Relaxed crystal structures

Co2ClF3 (R-3m), relaxed in r2SCAN+U+rVV10:
{"group": "R-3m", "cell": {"a": 6.34, "c": 8.55}, "sites": [["Co", "6c", 0, 0, 0.2679], ["Cl", "3a", 0, 0, 0], ["F", "9e", 0.5, 0, 0]]}

Co2ClF3 (R-3m), relaxed in r2SCAN+U+rVV10:
{"group": "R-3m", "cell": {"a": 6.502, "c": 14.926}, "sites": [["Co", "3a", 0, 0, 0], ["Co", "9d", 0.5, 0, 0.5], ["Cl", "6c", 0, 0, 0.2695], ["F", "18h", 0.1356, 0.2712, 0.092]]}

Co2ClF3 (C2/m), relaxed in r2SCAN+U+rVV10:
{"group": "I2/m", "cell": {"a": 10.739, "b": 3.291, "c": 10.179, "beta": 96.18}, "sites": [["Co", "4i", 0.3562, 0, 0.1686], ["Co", "4i", 0.8424, 0, 0.3486], ["Cl", "4i", 0.1293, 0, 0.1565], ["F", "4i", 0.5426, 0, 0.1564], ["F", "4i", 0.7784, 0, 0.1554], ["F", "4i", 0.8572, 0, 0.5462]]}

Co2ClF3 (P2/m), relaxed in r2SCAN+U+rVV10:
{"group": "P2/m", "cell": {"a": 6.58, "b": 3.294, "c": 7.365, "beta": 90.58}, "sites": [["Co", "2m", 0.2487, 0, 0.229], ["Co", "2n", 0.7484, 0.5, 0.2122], ["F", "2m", 0.5561, 0, 0.2043], ["F", "2m", 0.9412, 0, 0.204], ["F", "2n", 0.2504, 0.5, 0.0599], ["Cl", "2n", 0.2498, 0.5, 0.4613]]}

Co2ClF3 (C2/m), relaxed in r2SCAN+U+rVV10:
{"group": "C2/m", "cell": {"a": 95.68, "b": 3.285, "c": 6.504, "beta": 91.12}, "sites": [["Co", "2a", 0, 0, 0], ["Co", "2d", 0, 0.5, 0.5], ["Co", "4i", 0.0341, 0, 0.5097], ["Co", "4i", 0.534, 0, 0.0096], ["Co", "4i", 0.0681, 0, 0.0193], ["Co", "4i", 0.5683, 0, 0.5191], ["Co", "4i", 0.1024, 0, 0.5295], ["Co", "4i", 0.6021, 0, 0.0287], ["Co", "4i", 0.1359, 0, 0.0412], ["Co", "4i", 0.6366, 0, 0.5407], ["Co", "4i", 0.6684, 0, 0.1986], ["Co", "4i", 0.2019, 0, 0.1311], ["Co", "4i", 0.7339, 0, 0.0418], ["F", "4i", -0.0001, 0, 0.3061], ["F", "4i", 0.5132, 0, 0.0049], ["F", "4i", 0.0342, 0, 0.2036], ["F", "4i", 0.034, 0, 0.8156], ["F", "4i", 0.5209, 0, 0.5046], ["F", "4i", 0.5474, 0, 0.5151], ["F", "4i", 0.068, 0, 0.3253], ["F", "4i", 0.0684, 0, 0.7132], ["F", "4i", 0.5549, 0, 0.0131], ["F", "4i", 0.5813, 0, 0.0265], ["F", "4i", 0.1026, 0, 0.2229], ["F", "4i", 0.1018, 0, 0.8353], ["F", "4i", 0.5891, 0, 0.5204], ["F", "4i", 0.6156, 0, 0.5409], ["F", "4i", 0.135, 0, 0.3455], ["F", "4i", 0.1365, 0, 0.7364], ["F", "4i", 0.6229, 0, 0.0253], ["F", "4i", 0.6495, 0, 0.0644], ["Cl", "4i", 0.6613, 0, 0.5264], ["Cl", "4i", 0.6934, 0, 0.3609], ["Cl", "4i", 0.1773, 0, -0.0198], ["Cl", "4i", 0.2258, 0, 0.2806], ["Cl", "4i", 0.7099, 0, 0.8896], ["Cl", "4i", 0.2421, 0, 0.8043]]}

Co2ClF3 (P42/m), relaxed in r2SCAN+U+rVV10:
{"group": "P4_2/m", "cell": {"a": 13.957, "c": 3.295}, "sites": [["Co", "4j", 0.1487, 0.1473, 0], ["Co", "4j", 0.3796, 0.3861, 0], ["Co", "4j", 0.8474, 0.3829, 0], ["Co", "4j", 0.6175, 0.1449, 0], ["Cl", "4j", 0.975, 0.1496, 0], ["Cl", "4j", 0.0216, 0.3829, 0], ["F", "4j", 0.2932, 0.1572, 0], ["F", "4j", 0.2352, 0.3842, 0], ["F", "4j", 0.5232, 0.3817, 0], ["F", "4j", 0.704, 0.3795, 0], ["F", "4j", 0.7627, 0.1549, 0], ["F", "4j", 0.4734, 0.1577, 0]]}

Co2ClF3 (P2/m), relaxed in r2SCAN+U+rVV10:
{"group": "P2/m", "cell": {"a": 6.593, "b": 3.29, "c": 14.757, "beta": 90.01}, "sites": [["Co", "1a", 0, 0, 0], ["Co", "1c", 0, 0, 0.5], ["Co", "1e", 0.5, 0.5, 0], ["Co", "1h", 0.5, 0.5, 0.5], ["Co", "2m", 0.4957, 0, 0.2197], ["Co", "2n", 0.0041, 0.5, 0.7788], ["Cl", "2m", 0.0045, 0, 0.6634], ["Cl", "2m", 0.4958, 0, 0.3835], ["F", "2m", 0.0011, 0, 0.864], ["F", "2m", 0.499, 0, 0.0848], ["F", "2n", 0.1904, 0.5, 0.4997], ["F", "2n", 0.1935, 0.5, 0.9996], ["F", "2n", 0.3038, 0.5, 0.2134], ["F", "2n", 0.3116, 0.5, 0.7859]]}

Co2ClF3 (P2/m), relaxed in r2SCAN+U+rVV10:
{"group": "P2/m", "cell": {"a": 6.469, "b": 3.274, "c": 46.783, "beta": 92.04}, "sites": [["Co", "1a", 0, 0, 0], ["Co", "1e", 0.5, 0.5, 0], ["Co", "2m", 0.5191, 0, 0.0698], ["Co", "2n", 0.0194, 0.5, 0.0699], ["Co", "2m", 0.0381, 0, 0.1398], ["Co", "2n", 0.5389, 0.5, 0.1397], ["Co", "2m", 0.556, 0, 0.2094], ["Co", "2n", 0.0585, 0.5, 0.2096], ["Co", "2m", 0.0504, 0, 0.2797], ["Co", "2n", 0.554, 0.5, 0.2789], ["Co", "2m", 0.4931, 0, 0.3771], ["Co", "2n", -0.0041, 0.5, 0.3765], ["Co", "1g", 0.5, 0, 0.5], ["Co", "1f", 0, 0.5, 0.5], ["F", "2m", 0.3064, 0, 0.0007], ["F", "2n", 0.0022, 0.5, 0.0272], ["F", "2m", 0.2128, 0, 0.069], ["F", "2m", 0.8257, 0, 0.0708], ["F", "2n", 0.5176, 0.5, 0.0427], ["F", "2n", 0.5194, 0.5, 0.097], ["F", "2m", 0.3452, 0, 0.1412], ["F", "2m", 0.7317, 0, 0.1381], ["F", "2n", 0.0402, 0.5, 0.1126], ["F", "2n", 0.0323, 0.5, 0.1669], ["F", "2m", 0.2497, 0, 0.2063], ["F", "2m", 0.8637, 0, 0.2125], ["F", "2n", 0.5679, 0.5, 0.1824], ["F", "2n", 0.5344, 0.5, 0.2363], ["F", "2m", 0.3705, 0, 0.2872], ["F", "2m", 0.7345, 0, 0.2738], ["F", "2n", 0.1014, 0.5, 0.252], ["F", "2n", -0.0124, 0.5, 0.3022], ["Cl", "2m", 0.164, 0, 0.3493], ["Cl", "2n", 0.6515, 0.5, 0.3466], ["Cl", "2m", 0.8288, 0, 0.4051], ["Cl", "2n", 0.3337, 0.5, 0.4066], ["Cl", "2m", 0.163, 0, 0.471], ["Cl", "2n", 0.6635, 0.5, 0.471]]}

Co2ClF3 (P-1), relaxed in r2SCAN+U+rVV10:
{"group": "P-1", "cell": {"a": 6.514, "b": 3.245, "c": 15.882, "alpha": 88.62, "beta": 83.46, "gamma": 86.66}, "sites": [["Co", "1a", 0, 0, 0], ["Co", "1e", 0.5, 0.5, 0], ["Co", "2i", 0.4503, 0.9688, 0.2061], ["Co", "2i", 0.9467, 0.5131, 0.2077], ["Co", "2i", 0.5715, 0.2527, 0.4021], ["F", "2i", 0.3082, 0.0128, -0.0076], ["F", "2i", 1.0024, 0.4944, 0.0806], ["F", "2i", 0.1393, 0.998, 0.2164], ["F", "2i", 0.7595, 1.0188, 0.1888], ["F", "2i", 0.4419, 0.4893, 0.1267], ["F", "2i", 0.4592, 0.4341, 0.2875], ["Cl", "2i", 0.8403, 0.686, 0.3581], ["Cl", "2i", 0.3142, 0.7986, 0.453]]}

Co2ClF3 (P-1), relaxed in r2SCAN+U+rVV10:
{"group": "P-1", "cell": {"a": 6.506, "b": 3.272, "c": 47.788, "alpha": 89.55, "beta": 90.47, "gamma": 88.79}, "sites": [["Co", "1a", 0, 0, 0], ["Co", "1e", 0.5, 0.5, 0], ["Co", "2i", 0.504, 0.9922, 0.0684], ["Co", "2i", 0.0038, 0.4922, 0.0683], ["Co", "2i", 0.008, 0.9845, 0.1366], ["Co", "2i", 0.5076, 0.4846, 0.1368], ["Co", "2i", 0.5135, 0.9786, 0.2053], ["Co", "2i", 0.0122, 0.4757, 0.2048], ["Co", "2i", 0.0202, 0.9488, 0.2728], ["Co", "2i", 0.5162, 0.4988, 0.2735], ["Co", "2i", 0.1992, 0.2691, 0.3379], ["Co", "2i", 0.1174, 0.7565, 0.4029], ["Co", "2i", 0.0384, 0.252, 0.4676], ["F", "2i", 0.3059, 0.004, -0.0003], ["F", "2i", 0.0038, 0.4968, 0.0265], ["F", "2i", 0.1981, 0.9882, 0.0687], ["F", "2i", 0.8098, 0.9962, 0.0679], ["F", "2i", 0.4999, 0.4954, 0.0418], ["F", "2i", 0.5088, 0.489, 0.095], ["F", "2i", 0.3138, 0.9886, 0.136], ["F", "2i", 0.702, 0.9806, 0.1375], ["F", "2i", 0.0019, 0.4877, 0.1101], ["F", "2i", 0.016, 0.4812, 0.1631], ["F", "2i", 0.2068, 0.9718, 0.2062], ["F", "2i", 0.8191, 0.9803, 0.2034], ["F", "2i", 0.5015, 0.481, 0.1786], ["F", "2i", 0.5323, 0.4765, 0.2317], ["F", "2i", 0.712, 0.9891, 0.2757], ["F", "2i", 0.3248, -0.0046, 0.2673], ["F", "2i", -0.0057, 0.4669, 0.2467], ["F", "2i", 0.0537, 0.4112, 0.2997], ["Cl", "2i", 0.4548, 0.7058, 0.323], ["Cl", "2i", 0.9635, 0.7881, 0.355], ["Cl", "2i", 0.3541, 0.2439, 0.3858], ["Cl", "2i", 0.88, 0.266, 0.4201], ["Cl", "2i", 0.2752, 0.7434, 0.4503], ["Cl", "2i", 0.802, 0.7603, 0.485]]}

Co2ClF3 (P-1), relaxed in r2SCAN+U+rVV10:
{"group": "P-1", "cell": {"a": 3.266, "b": 6.508, "c": 31.896, "alpha": 94.86, "beta": 90.59, "gamma": 91.82}, "sites": [["Co", "2i", -0.006, 0.2291, 0.4482], ["Co", "2i", -0.0193, 0.6863, 0.3463], ["Co", "2i", -0.0005, 0.1417, 0.2427], ["Co", "2i", 0.2535, 0.4744, 0.0485], ["Co", "2i", 0.2321, 0.5762, 0.8539], ["Co", "2i", 0.5496, 0.3617, 0.7561], ["Co", "2i", 0.5163, 0.8153, 0.6547], ["Co", "2i", 0.506, 0.2709, 0.551], ["Cl", "2i", 0.2021, 0.1762, 0.1683], ["Cl", "2i", 0.2911, 0.6516, 0.1208], ["Cl", "2i", 0.2324, 0.2954, 0.9765], ["Cl", "2i", 0.2633, 0.7546, 0.9264], ["F", "2i", -0.0007, 0.7527, 0.4889], ["F", "2i", -0.0114, 0.7044, 0.409], ["F", "2i", -0.012, 0.2132, 0.3854], ["F", "2i", -0.0206, 0.1493, 0.3056], ["F", "2i", -0.03, 0.6809, 0.2833], ["F", "2i", -0.0879, 0.5892, 0.2036], ["F", "2i", 0.502, 0.6631, 0.7477], ["F", "2i", 0.5115, 1.0554, 0.7609], ["F", "2i", 0.5254, 0.5093, 0.6562], ["F", "2i", 0.5125, 0.1196, 0.6514], ["F", "2i", 0.4998, 0.5763, 0.55], ["F", "2i", 0.5122, 0.9659, 0.5531]]}
